Relaxed surfaces of NLiTa4Ti9S25 (P3)

Miller indices refer to the conventional cell with roughly a = 12.2 Å, c = 6.0 Å. A slab's termination, or an adsorbate's site, needn't be the most stable one. Unless it was free, the lattice is the bulk crystal's, which may come from another functional.

A (0001) slab (2 Li, 2 N, 50 S, 8 Ta and 18 Ti atoms), relaxed in RPBE with the first 33 atoms held:
80
Lattice="12.3799 0 0 -6.19 10.7213 0 0 0 26.8914" pbc="T T F"
S 4.768 2.189 10.418
S 8.1 3.035 10.418
S 5.701 5.497 10.418
S 10.422 0.564 10.477
S 1.467 1.413 10.477
S 6.68 8.744 10.477
Li 6.19 3.574 12.443
S 6.674 1.637 14.448
S 4.271 4.123 14.448
S 7.625 4.961 14.448
S 3.299 0.82 14.494
S 10.02 2.447 14.494
S 0.937 3.258 14.474
S -1.426 5.78 14.488
S 1.897 6.596 14.488
S 5.251 7.454 14.494
S -3.837 8.281 14.474
S -0.471 9.066 14.488
S 2.9 9.904 14.474
N 0 0 15.155
Ti 5.276 0.219 15.944
Ta -0.437 1.841 15.895
Ta 6.19 3.574 15.927
Ti 9.552 4.46 15.944
Ti 0.474 5.239 15.938
Ti 3.742 6.043 15.944
Ti -1.889 7.691 15.938
Ti 1.415 8.512 15.938
Ta 4.814 9.422 15.895
Ta -4.377 10.18 15.895
Ti 8.587 1.112 15.954
Ti 2.859 2.729 15.954
Ti 7.124 6.881 15.954
S 3.299 0.823 7.501
S 6.68 1.629 7.479
S 10.017 2.446 7.501
S 0.939 3.257 7.478
S 4.261 4.122 7.479
S 7.629 4.97 7.479
S -1.431 5.779 7.486
S 1.901 6.592 7.486
S 5.253 7.452 7.501
S -3.839 8.279 7.478
S -0.469 9.071 7.486
S 2.9 9.906 7.478
N 0 0 8.159
Ta -0.444 1.841 8.897
Ta 6.19 3.574 8.889
Ti 0.472 5.242 8.935
Ti -1.886 7.691 8.935
Ti 1.414 8.509 8.935
Ta 4.817 9.417 8.897
Ta -4.374 10.185 8.897
Ti 5.277 0.218 8.953
Ti 8.573 1.107 8.97
Ti 2.862 2.743 8.97
Ti 9.552 4.461 8.953
Ti 3.74 6.042 8.953
Ti 7.135 6.871 8.97
S -0.936 3.825 10.376
S 2.372 4.689 10.381
S -3.315 6.322 10.381
S 0 7.148 10.372
S 3.345 7.998 10.376
S -2.409 9.62 10.376
S 0.943 10.431 10.381
S 4.761 2.181 17.433
S 8.11 3.033 17.433
S -0.937 3.824 17.377
S 2.382 4.685 17.373
S 5.698 5.507 17.433
S -3.324 6.316 17.373
S 0 7.148 17.379
S 3.347 7.997 17.377
S -2.409 9.621 17.377
S 0.942 10.442 17.373
S 10.423 0.562 17.479
S 1.465 1.413 17.479
S 6.681 8.746 17.479
Li 6.19 3.574 18.844

A (0001) slab (2 Li, 2 N, 50 S, 8 Ta and 18 Ti atoms), relaxed in RPBE with the first 40 atoms held:
80
Lattice="12.3799 0 0 -6.19 10.7213 0 0 0 26.8914" pbc="T T F"
S 6.68 1.629 6.229
S 0.939 3.257 6.228
S 4.261 4.122 6.229
S 7.629 4.97 6.229
S -1.431 5.779 6.236
S 1.901 6.592 6.236
S -3.839 8.279 6.228
S -0.469 9.071 6.236
S 2.9 9.906 6.228
S 3.299 0.823 6.251
S 10.017 2.446 6.251
S 5.253 7.452 6.251
N 0 0 6.909
Ta -0.444 1.841 7.647
Ta 6.19 3.574 7.639
Ta 4.817 9.417 7.647
Ta -4.374 10.185 7.647
Ti 5.277 0.218 7.703
Ti 8.573 1.107 7.72
Ti 2.862 2.743 7.72
Ti 9.552 4.461 7.703
Ti 0.472 5.242 7.685
Ti 3.74 6.042 7.703
Ti 7.135 6.871 7.72
Ti -1.886 7.691 7.685
Ti 1.414 8.509 7.685
S -0.936 3.825 9.126
S 2.372 4.689 9.131
S -3.315 6.322 9.131
S 0 7.148 9.122
S 3.345 7.998 9.126
S -2.409 9.62 9.126
S 0.943 10.431 9.131
S 10.422 0.564 9.227
S 1.467 1.413 9.227
S 4.768 2.189 9.168
S 8.1 3.035 9.168
S 5.701 5.497 9.168
S 6.68 8.744 9.227
Li 6.19 3.574 11.193
S 6.681 1.617 13.194
S 4.25 4.127 13.194
S 7.639 4.977 13.194
S 3.293 0.812 13.28
S 10.031 2.446 13.28
S 0.93 3.262 13.264
S -1.421 5.789 13.278
S 1.887 6.596 13.278
S 5.247 7.464 13.28
S -3.83 8.285 13.264
S -0.466 9.058 13.278
S 2.9 9.896 13.264
N 0 0 13.948
Ta 6.19 3.574 14.588
Ti 5.267 0.206 14.72
Ti 8.6 1.091 14.728
Ta -0.438 1.839 14.692
Ti 2.834 2.728 14.728
Ti 9.569 4.458 14.72
Ti 0.478 5.245 14.739
Ti 3.735 6.058 14.72
Ti 7.135 6.903 14.728
Ti -1.886 7.685 14.739
Ti 1.408 8.512 14.739
Ta 4.816 9.423 14.692
Ta -4.378 10.181 14.692
S 4.773 2.195 16.158
S 8.092 3.036 16.158
S -0.945 3.826 16.17
S 2.389 4.683 16.156
S 5.705 5.49 16.158
S -3.329 6.311 16.156
S 0 7.148 16.184
S 3.349 7.99 16.17
S -2.404 9.627 16.17
S 0.94 10.449 16.156
S 10.418 0.563 16.272
S 1.469 1.417 16.272
S 6.683 8.741 16.272
Li 6.19 3.574 17.562

A (0001) slab with H added as an adsorbate (1 H, 2 Li, 2 N, 50 S, 8 Ta and 18 Ti atoms), relaxed in RPBE with the first 40 atoms held:
81
Lattice="12.3799 0 0 -6.19 10.7213 0 0 0 26.8914" pbc="T T F"
Li 6.19 3.574 6.797
S 10.423 0.562 8.163
S 1.465 1.413 8.163
S 4.761 2.181 8.208
S 8.11 3.033 8.208
S 5.698 5.507 8.208
S 6.681 8.746 8.163
S -0.937 3.824 8.264
S 2.382 4.685 8.268
S -3.324 6.316 8.268
S 0 7.148 8.262
S 3.347 7.997 8.264
S -2.409 9.621 8.264
S 0.942 10.442 8.268
Ti 5.276 0.219 9.697
Ti 8.587 1.112 9.687
Ta -0.437 1.841 9.746
Ti 2.859 2.729 9.687
Ta 6.19 3.574 9.714
Ti 9.552 4.46 9.697
Ti 0.474 5.239 9.704
Ti 3.742 6.043 9.697
Ti 7.124 6.881 9.687
Ti -1.889 7.691 9.704
Ti 1.415 8.512 9.704
Ta 4.814 9.422 9.746
Ta -4.377 10.18 9.746
N 0 0 10.487
S 3.299 0.82 11.147
S 10.02 2.447 11.147
S 5.251 7.454 11.147
S 6.674 1.637 11.193
S 0.937 3.258 11.167
S 4.271 4.123 11.193
S 7.625 4.961 11.193
S -1.426 5.78 11.153
S 1.897 6.596 11.153
S -3.837 8.281 11.167
S -0.471 9.066 11.153
S 2.9 9.904 11.167
Li 6.214 3.62 13.265
S 10.484 0.636 15.167
S 1.49 1.485 15.168
S 4.814 2.281 15.225
S 8.13 3.116 15.224
S -0.905 3.931 15.233
S 5.749 5.57 15.224
S 3.373 8.06 15.232
S 6.722 8.851 15.166
S -2.342 9.701 15.234
S 2.41 4.779 15.255
S -3.266 6.406 15.253
S 0.042 7.231 15.269
S 0.981 10.507 15.255
Ti 5.337 0.322 16.697
Ti 8.618 1.165 16.658
Ta -0.448 2.023 16.688
Ti 2.88 2.838 16.66
Ti 9.569 4.549 16.694
Ti 0.517 5.344 16.72
Ti 3.791 6.1 16.696
Ti 7.197 6.969 16.656
Ti -1.83 7.763 16.719
Ti 1.439 8.587 16.72
Ta 4.797 9.409 16.687
Ta -4.222 10.259 16.689
Ta 6.232 3.659 16.76
N 0.043 0.084 17.567
S 3.334 0.912 18.146
S 10.058 2.52 18.144
S 5.304 7.54 18.144
S 6.719 1.71 18.168
S 0.978 3.331 18.164
S 4.302 4.21 18.168
S 7.675 5.053 18.167
S -1.397 5.865 18.166
S 1.944 6.668 18.167
S -3.804 8.369 18.162
S -0.421 9.159 18.167
S 2.951 9.992 18.162
H 0.042 0.082 18.594

A (0001) slab with H added as an adsorbate (1 H, 2 Li, 2 N, 50 S, 8 Ta and 18 Ti atoms), relaxed in RPBE with the first 40 atoms held:
81
Lattice="12.3799 0 0 -6.19 10.7213 0 0 0 26.8914" pbc="T T F"
S 6.68 1.629 6.229
S 0.939 3.257 6.228
S 4.261 4.122 6.229
S 7.629 4.97 6.229
S -1.431 5.779 6.236
S 1.901 6.592 6.236
S -3.839 8.279 6.228
S -0.469 9.071 6.236
S 2.9 9.906 6.228
S 3.299 0.823 6.251
S 10.017 2.446 6.251
S 5.253 7.452 6.251
N 0 0 6.909
Ta -0.444 1.841 7.647
Ta 6.19 3.574 7.639
Ta 4.817 9.417 7.647
Ta -4.374 10.185 7.647
Ti 5.277 0.218 7.703
Ti 8.573 1.107 7.72
Ti 2.862 2.743 7.72
Ti 9.552 4.461 7.703
Ti 0.472 5.242 7.685
Ti 3.74 6.042 7.703
Ti 7.135 6.871 7.72
Ti -1.886 7.691 7.685
Ti 1.414 8.509 7.685
S -0.936 3.825 9.126
S 2.372 4.689 9.131
S -3.315 6.322 9.131
S 0 7.148 9.122
S 3.345 7.998 9.126
S -2.409 9.62 9.126
S 0.943 10.431 9.131
S 10.422 0.564 9.227
S 1.467 1.413 9.227
S 4.768 2.189 9.168
S 8.1 3.035 9.168
S 5.701 5.497 9.168
S 6.68 8.744 9.227
Li 6.19 3.574 11.193
S 6.721 1.629 13.229
S 4.278 4.141 13.176
S 7.609 4.989 13.167
S 1.974 6.649 13.24
S 3.344 0.812 13.302
S 0.951 3.281 13.325
S -1.396 5.771 13.344
S 5.289 7.464 13.255
S -3.782 8.268 13.259
S -0.41 9.077 13.292
S 2.967 9.91 13.287
S 10.09 2.477 13.381
N -6.109 10.661 13.938
Ta 6.156 3.569 14.629
Ti 5.314 0.224 14.726
Ti 8.683 1.098 14.746
Ta -0.303 1.69 14.695
Ti 2.897 2.765 14.73
Ti 9.355 4.509 14.708
Ti 0.661 5.387 14.685
Ti 3.847 6.07 14.726
Ti -1.829 7.656 14.731
Ti 1.485 8.584 14.743
Ta 4.886 9.343 14.733
Ta -4.259 10.111 14.718
Ti 7.148 6.887 14.752
S -0.921 3.876 16.041
S 4.789 2.187 16.198
S 8.104 3.04 16.195
S 2.437 4.717 16.162
S 5.724 5.492 16.203
S -3.306 6.332 16.187
S 0.068 7.172 16.182
S 3.411 7.999 16.199
S -2.35 9.621 16.197
S 0.989 10.458 16.178
S 10.5 0.563 16.285
S 1.515 1.406 16.296
S 6.743 8.731 16.31
H -0.881 3.874 17.395
Li 6.202 3.552 17.582

A (0001) slab with OH added as an adsorbate (1 H, 2 Li, 2 N, 1 O, 50 S, 8 Ta and 18 Ti atoms), relaxed in RPBE with the first 40 atoms held:
82
Lattice="12.3799 0 0 -6.19 10.7213 0 0 0 26.8914" pbc="T T F"
Li 6.19 3.574 6.797
S 10.423 0.562 8.163
S 1.465 1.413 8.163
S 4.761 2.181 8.208
S 8.11 3.033 8.208
S 5.698 5.507 8.208
S 6.681 8.746 8.163
S -0.937 3.824 8.264
S 2.382 4.685 8.268
S -3.324 6.316 8.268
S 0 7.148 8.262
S 3.347 7.997 8.264
S -2.409 9.621 8.264
S 0.942 10.442 8.268
Ti 5.276 0.219 9.697
Ti 8.587 1.112 9.687
Ta -0.437 1.841 9.746
Ti 2.859 2.729 9.687
Ta 6.19 3.574 9.714
Ti 9.552 4.46 9.697
Ti 0.474 5.239 9.704
Ti 3.742 6.043 9.697
Ti 7.124 6.881 9.687
Ti -1.889 7.691 9.704
Ti 1.415 8.512 9.704
Ta 4.814 9.422 9.746
Ta -4.377 10.18 9.746
N 0 0 10.487
S 3.299 0.82 11.147
S 10.02 2.447 11.147
S 5.251 7.454 11.147
S 6.674 1.637 11.193
S 0.937 3.258 11.167
S 4.271 4.123 11.193
S 7.625 4.961 11.193
S -1.426 5.78 11.153
S 1.897 6.596 11.153
S -3.837 8.281 11.167
S -0.471 9.066 11.153
S 2.9 9.904 11.167
Li 5.644 3.736 13.503
S 10.005 0.715 15.207
S 4.364 2.343 15.331
S 7.671 3.189 15.266
S -1.34 3.967 15.286
S 1.997 4.792 15.324
S 5.331 5.661 15.309
S -3.729 6.481 15.333
S -0.4 7.282 15.296
S 2.951 8.134 15.295
S 0.518 10.581 15.302
S 1.112 1.409 15.518
S 6.399 8.995 15.519
S -2.959 9.812 15.628
Ti 8.124 1.252 16.697
Ti 9.162 4.606 16.716
Ti 0.083 5.384 16.733
Ti 3.364 6.191 16.737
Ti 1.032 8.629 16.73
Ti 4.88 0.32 16.786
Ta -0.929 2.02 16.827
Ti 2.44 2.902 16.802
Ta 5.804 3.716 16.841
Ti 6.733 7.042 16.817
Ti -2.262 7.816 16.766
Ta 4.343 9.584 16.829
Ta -4.86 10.368 17.522
N 11.73 0.222 17.616
S 6.314 1.783 18.238
S 9.562 2.616 18.204
S 0.514 3.447 18.234
S 3.884 4.312 18.243
S 7.254 5.073 18.237
S -1.806 5.881 18.197
S 1.495 6.736 18.185
S 4.802 7.586 18.226
S -0.82 9.183 18.221
S 2.428 10.057 18.225
S 3.133 1.122 18.333
S -4.114 8.166 18.348
O -5.268 10.489 19.443
H -4.577 10.286 20.096

A (0001) slab (2 Li, 2 N, 50 S, 8 Ta and 18 Ti atoms), relaxed in RPBE with the first 40 atoms held:
80
Lattice="12.3799 0 0 -6.19 10.7213 0 0 0 26.8914" pbc="T T F"
Li 6.19 3.574 6.797
S 10.423 0.562 8.163
S 1.465 1.413 8.163
S 4.761 2.181 8.208
S 8.11 3.033 8.208
S 5.698 5.507 8.208
S 6.681 8.746 8.163
S -0.937 3.824 8.264
S 2.382 4.685 8.268
S -3.324 6.316 8.268
S 0 7.148 8.262
S 3.347 7.997 8.264
S -2.409 9.621 8.264
S 0.942 10.442 8.268
Ti 5.276 0.219 9.697
Ti 8.587 1.112 9.687
Ta -0.437 1.841 9.746
Ti 2.859 2.729 9.687
Ta 6.19 3.574 9.714
Ti 9.552 4.46 9.697
Ti 0.474 5.239 9.704
Ti 3.742 6.043 9.697
Ti 7.124 6.881 9.687
Ti -1.889 7.691 9.704
Ti 1.415 8.512 9.704
Ta 4.814 9.422 9.746
Ta -4.377 10.18 9.746
N 0 0 10.487
S 3.299 0.82 11.147
S 10.02 2.447 11.147
S 5.251 7.454 11.147
S 6.674 1.637 11.193
S 0.937 3.258 11.167
S 4.271 4.123 11.193
S 7.625 4.961 11.193
S -1.426 5.78 11.153
S 1.897 6.596 11.153
S -3.837 8.281 11.167
S -0.471 9.066 11.153
S 2.9 9.904 11.167
Li 4.271 4.158 13.815
S 8.496 1.156 15.417
S -0.459 2.011 15.416
S 4.76 9.339 15.416
S 5.208 0.309 15.514
S 2.851 2.796 15.501
S 6.162 3.629 15.501
S 9.515 4.42 15.514
S 0.453 5.282 15.514
S 3.786 6.079 15.5
S 7.138 6.914 15.514
S -1.923 7.742 15.512
S 1.425 8.588 15.515
S -4.331 10.219 15.513
Ti 3.35 0.808 16.946
Ti 6.653 1.693 16.934
Ti 0.928 3.339 16.933
Ti 7.634 5.055 16.946
Ti 1.814 6.641 16.945
Ti 5.216 7.473 16.932
Ta 12.271 0.06 16.995
Ta 10.01 2.435 16.995
Ti -1.45 5.839 16.952
Ti -3.809 8.284 16.951
Ti -0.512 9.104 16.952
Ta 2.894 10.01 16.995
Ta 4.266 4.169 17.072
N 10.456 0.595 17.734
S 1.373 1.415 18.396
S 4.758 2.211 18.439
S 8.097 3.04 18.397
S -0.99 3.854 18.416
S 2.324 4.72 18.439
S 5.715 5.574 18.439
S -3.352 6.378 18.406
S -0.028 7.188 18.406
S 3.328 8.05 18.396
S 6.621 8.877 18.415
S -2.392 9.662 18.406
S 0.976 10.495 18.417

A (0001) slab with H added as an adsorbate (1 H, 2 Li, 2 N, 50 S, 8 Ta and 18 Ti atoms), relaxed in RPBE with the first 40 atoms held:
81
Lattice="12.3799 0 0 -6.19 10.7213 0 0 0 26.8914" pbc="T T F"
Li 6.19 3.574 6.797
S 10.423 0.562 8.163
S 1.465 1.413 8.163
S 4.761 2.181 8.208
S 8.11 3.033 8.208
S 5.698 5.507 8.208
S 6.681 8.746 8.163
S -0.937 3.824 8.264
S 2.382 4.685 8.268
S -3.324 6.316 8.268
S 0 7.148 8.262
S 3.347 7.997 8.264
S -2.409 9.621 8.264
S 0.942 10.442 8.268
Ti 5.276 0.219 9.697
Ti 8.587 1.112 9.687
Ta -0.437 1.841 9.746
Ti 2.859 2.729 9.687
Ta 6.19 3.574 9.714
Ti 9.552 4.46 9.697
Ti 0.474 5.239 9.704
Ti 3.742 6.043 9.697
Ti 7.124 6.881 9.687
Ti -1.889 7.691 9.704
Ti 1.415 8.512 9.704
Ta 4.814 9.422 9.746
Ta -4.377 10.18 9.746
N 0 0 10.487
S 3.299 0.82 11.147
S 10.02 2.447 11.147
S 5.251 7.454 11.147
S 6.674 1.637 11.193
S 0.937 3.258 11.167
S 4.271 4.123 11.193
S 7.625 4.961 11.193
S -1.426 5.78 11.153
S 1.897 6.596 11.153
S -3.837 8.281 11.167
S -0.471 9.066 11.153
S 2.9 9.904 11.167
Li 4.307 4.074 13.817
S 8.556 1.045 15.429
S -0.434 1.898 15.426
S 4.799 9.258 15.427
S 5.246 0.199 15.518
S 2.892 2.695 15.505
S 6.204 3.527 15.505
S 9.546 4.341 15.493
S 0.488 5.188 15.518
S 3.826 5.98 15.505
S 7.188 6.813 15.518
S -1.882 7.64 15.524
S 1.45 8.467 15.493
S -4.264 10.113 15.491
Ti 6.696 1.567 16.929
Ta 10.006 2.432 16.946
Ti 0.947 3.247 16.928
Ti 5.278 7.386 16.928
Ta 2.874 9.819 16.947
Ta -6.147 10.671 16.945
Ti 3.411 0.725 16.964
Ti 7.65 4.96 16.966
Ti -1.407 5.754 16.978
Ti 1.862 6.514 16.966
Ti -3.753 8.171 16.977
Ti -0.487 8.995 16.978
Ta 4.308 4.067 17.065
N 10.498 0.493 17.827
S 1.407 1.319 18.407
S 4.795 2.112 18.446
S 8.137 2.928 18.409
S -0.951 3.742 18.425
S 2.37 4.621 18.446
S 5.756 5.468 18.446
S -3.318 6.279 18.429
S 0.014 7.078 18.43
S 3.379 7.953 18.409
S 6.656 8.783 18.424
S -2.345 9.565 18.429
S 1.027 10.397 18.426
H 10.5 0.493 18.854

A (0001) slab with H added as an adsorbate (1 H, 2 Li, 2 N, 50 S, 8 Ta and 18 Ti atoms), relaxed in RPBE with the first 40 atoms held:
81
Lattice="12.3799 0 0 -6.19 10.7213 0 0 0 26.8914" pbc="T T F"
Li 6.19 3.574 6.797
S 10.423 0.562 8.163
S 1.465 1.413 8.163
S 4.761 2.181 8.208
S 8.11 3.033 8.208
S 5.698 5.507 8.208
S 6.681 8.746 8.163
S -0.937 3.824 8.264
S 2.382 4.685 8.268
S -3.324 6.316 8.268
S 0 7.148 8.262
S 3.347 7.997 8.264
S -2.409 9.621 8.264
S 0.942 10.442 8.268
Ti 5.276 0.219 9.697
Ti 8.587 1.112 9.687
Ta -0.437 1.841 9.746
Ti 2.859 2.729 9.687
Ta 6.19 3.574 9.714
Ti 9.552 4.46 9.697
Ti 0.474 5.239 9.704
Ti 3.742 6.043 9.697
Ti 7.124 6.881 9.687
Ti -1.889 7.691 9.704
Ti 1.415 8.512 9.704
Ta 4.814 9.422 9.746
Ta -4.377 10.18 9.746
N 0 0 10.487
S 3.299 0.82 11.147
S 10.02 2.447 11.147
S 5.251 7.454 11.147
S 6.674 1.637 11.193
S 0.937 3.258 11.167
S 4.271 4.123 11.193
S 7.625 4.961 11.193
S -1.426 5.78 11.153
S 1.897 6.596 11.153
S -3.837 8.281 11.167
S -0.471 9.066 11.153
S 2.9 9.904 11.167
Li 4.224 4.089 13.772
S 8.432 1.058 15.386
S -0.531 1.926 15.382
S 2.76 2.745 15.436
S 3.712 5.997 15.444
S 4.693 9.241 15.377
S 5.109 0.213 15.541
S 6.086 3.537 15.461
S 9.437 4.321 15.485
S 0.383 5.193 15.474
S 7.031 6.78 15.466
S -2.012 7.675 15.537
S 1.395 8.477 15.454
S -4.384 10.123 15.523
Ti 3.231 0.938 16.909
Ti 6.559 1.591 16.892
Ti 0.825 3.283 16.91
Ti 7.543 4.89 16.934
Ti -1.528 5.752 16.906
Ti 1.782 6.5 16.93
Ti 5.114 7.357 16.927
Ti -4.015 8.066 16.903
Ti -0.405 8.956 16.876
Ta 6.052 10.675 16.934
Ta 9.95 2.336 16.957
Ta 4.197 4.135 17.029
Ta 2.888 9.933 16.953
N 10.401 0.503 17.707
S -2.466 9.577 18.261
S 1.298 1.346 18.376
S 4.679 2.144 18.419
S 8.026 2.937 18.372
S -1.067 3.767 18.392
S 2.248 4.638 18.428
S 5.641 5.468 18.44
S -3.441 6.268 18.382
S -0.084 7.096 18.375
S 3.265 7.96 18.375
S 6.549 8.775 18.399
S 0.923 10.391 18.37
H -2.47 9.575 19.616
